Relaxed structures: I4/m Nb5Se4(100) on Cmcm Al2TiO5(010)

1 cell of Nb5Se4(100) on 1 of Al2TiO5(010), with [001] along [100]; the film is strained by +4.2% and −2.7% in the plane and −0.5% along its normal. The learned potential PET-MAD placed the film on the substrate, for up to three pairs of terminations. DFT then relaxed up to 6 Å on each side of the interface, with the rest of the substrate held and the rest of the film rigid, and the same atoms of each slab alone.

The interface (16 Al, 15 Nb, 40 O, 12 Se and 8 Ti atoms), relaxed in r2SCAN+rVV10:
91
Lattice="3.5901 0 0 0 9.6411 0 0 0 48" pbc="T T F"
O 3.589 0.972 6.69
O 3.586 3.851 6.687
Ti 3.589 2.413 7.712
Al 3.589 5.256 7.764
Al 0 9.207 7.767
O 1.794 5.519 7.958
O 1.795 8.951 7.962
O 3.589 7.234 8.412
O 1.794 2.412 8.649
Ti 1.794 7.231 9.232
O 3.589 0.617 9.274
O 3.589 4.205 9.271
Al 1.793 0.648 9.643
Al 1.793 4.171 9.643
O 1.794 5.931 10.504
O 1.793 8.529 10.506
O 1.794 1.138 11.378
O 1.794 3.681 11.378
Al 1.795 5.361 12.252
Al 1.795 9.101 12.252
Ti 1.795 2.41 12.668
O 0 5.46 12.689
O 0 9.002 12.689
O 1.795 7.231 13.131
O 0 2.41 13.418
O 1.795 0.639 13.86
O 1.795 4.182 13.86
Ti 0 7.231 13.881
Al 0 0.54 14.297
Al 0 4.28 14.297
O 0 5.948 15.191
O 0 8.514 15.191
O 0 1.127 16.022
O 0 3.693 16.022
Al 0 5.361 16.916
Al 0 9.101 16.916
Ti 0 2.41 17.332
O 1.795 5.46 17.353
O 1.795 9.002 17.353
O 0 7.231 17.795
O 1.795 2.41 18.082
O 0 0.639 18.524
O 0 4.182 18.524
Ti 1.795 7.231 18.545
Al 1.795 0.54 18.96
Al 1.795 4.28 18.96
O 1.796 5.959 19.859
O 1.796 8.503 19.854
O 1.796 1.12 20.684
O 1.797 3.714 20.711
Al 1.798 5.451 21.591
Al 1.797 9.007 21.581
Ti 1.798 2.403 21.972
O 0.003 5.464 22.002
O 0.002 8.947 21.989
O 1.798 7.209 22.648
O 0.003 2.382 22.787
O 1.797 0.591 23.127
O 1.797 4.152 23.24
Al 0.002 0.47 23.437
Al 0.002 4.374 23.495
Ti 0.004 7.227 23.533
O 0.004 5.804 24.582
O 0.015 8.739 24.64
Se 1.849 1.959 25.713
Nb 0.048 0.121 26.632
Nb 0.052 3.013 27.359
Se 1.845 8.146 27.736
Nb 1.848 1.232 28.428
Se 1.847 4.085 28.96
Nb 0.052 9.047 29.621
Nb 0.052 2.506 30.264
Se 0.053 6.647 30.592
Se 1.847 0.709 31.155
Nb 1.848 4.839 31.453
Nb 1.849 7.925 32.111
Se 0.051 3.333 32.778
Nb 0.053 6.066 33.336
Se 0.052 8.8 33.896
Nb 1.85 4.206 34.564
Nb 1.85 7.289 35.239
Se 1.845 1.744 35.442
Se 0.054 5.529 36.087
Nb 0.053 9.592 36.368
Nb 0.052 3.096 36.979
Se 1.845 8.174 37.801
Nb 1.848 1.24 38.134
Se 1.846 3.85 38.862
Nb 0.052 9.27 39.549
Nb 0.051 2.136 40.044
Se 1.85 0.574 41.356

The strained slab of I4/m Nb5Se4(100) alone (15 Nb and 12 Se atoms), relaxed in r2SCAN+rVV10:
27
Lattice="3.5901 0 0 0 9.6411 0 0 0 30.24" pbc="T T F"
Se 1.852 1.928 7.063
Nb 0.057 0.39 8.392
Nb 0.057 2.849 8.869
Se 1.852 8.286 9.554
Nb 1.852 1.289 10.303
Se 1.852 4.023 10.626
Nb 0.057 9.065 11.46
Nb 0.056 2.599 12.064
Se 0.056 6.648 12.376
Se 1.851 0.756 13.004
Nb 1.851 4.832 13.22
Nb 1.852 7.948 13.899
Se 0.054 3.356 14.565
Nb 0.057 6.089 15.124
Se 0.056 8.822 15.684
Nb 1.853 4.229 16.352
Nb 1.853 7.311 17.026
Se 1.849 1.766 17.23
Se 0.057 5.552 17.875
Nb 0.056 9.615 18.156
Nb 0.055 3.119 18.767
Se 1.848 8.197 19.589
Nb 1.852 1.263 19.922
Se 1.849 3.872 20.65
Nb 0.055 9.293 21.337
Nb 0.054 2.159 21.832
Se 1.853 0.597 23.143
